Relaxed surfaces of CaZr2Ir2 (I4/mmm)

Miller indices refer to the conventional cell with roughly a = 4.5 Å, c = 11.1 Å. A slab's termination, or an adsorbate's site, needn't be the most stable one. Unless it was free, the lattice is the bulk crystal's, which may come from another functional.

A (001) slab (2 Ca, 4 Ir and 4 Zr atoms), relaxed in RPBE with the first 6 atoms held:
10
Lattice="4.5507 0 0 0 4.5507 0 0 0 24.8912" pbc="T T F"
Ca 0 0 6.398
Ir 2.275 2.275 7.606
Zr 2.275 0 9.054
Zr 0 2.275 9.054
Ir 0 0 10.543
Ca 2.275 2.275 11.848
Ir 0 0 13.156
Zr 2.275 0 14.656
Zr 0 2.275 14.656
Ir 2.275 2.275 15.997

A (001) slab with H added as an adsorbate (4 Ca, 1 H, 8 Ir and 8 Zr atoms), relaxed in RPBE with the first 12 atoms held:
21
Lattice="4.5507 4.5507 0 -4.5507 4.5507 0 0 0 24.8912" pbc="T T F"
Ir -2.275 2.275 6.397
Ir 2.275 2.275 6.397
Zr 0 2.275 7.737
Zr -2.275 4.551 7.737
Zr 2.275 4.551 7.737
Zr 0 6.826 7.737
Ir 0 0 9.238
Ir 0 4.551 9.238
Ca -2.275 2.275 10.543
Ca 2.275 2.275 10.543
Ir 0 0 11.848
Ir 0 4.551 11.848
Zr -0.001 2.275 13.324
Zr 2.269 4.544 13.329
Zr -2.281 4.557 13.329
Zr -0.002 6.826 13.322
Ir 2.184 2.272 14.839
Ir 2.25 6.825 14.774
Ca 0.049 4.508 15.953
Ca -4.499 4.595 15.953
H 1.692 2.261 16.474

A (001) slab with H added as an adsorbate (4 Ca, 1 H, 8 Ir and 8 Zr atoms), relaxed in RPBE with the first 12 atoms held:
21
Lattice="4.5507 4.5507 0 -4.5507 4.5507 0 0 0 24.8912" pbc="T T F"
Ca 0 0 6.398
Ca 0 4.551 6.398
Ir -2.275 2.275 7.606
Ir 2.275 2.275 7.606
Zr 0 2.275 9.054
Zr -2.275 4.551 9.054
Zr 2.275 4.551 9.054
Zr 0 6.826 9.054
Ir 0 0 10.543
Ir 0 4.551 10.543
Ca -2.275 2.275 11.848
Ca 2.275 2.275 11.848
Ir 0 0.008 13.132
Ir 0 4.559 13.132
Zr -0.003 2.284 14.657
Zr -2.275 4.556 14.656
Zr 2.275 4.562 14.657
Zr 0.003 6.834 14.657
Ir 2.275 2.284 15.993
Ir -2.275 2.284 16.06
H 2.275 2.277 17.643
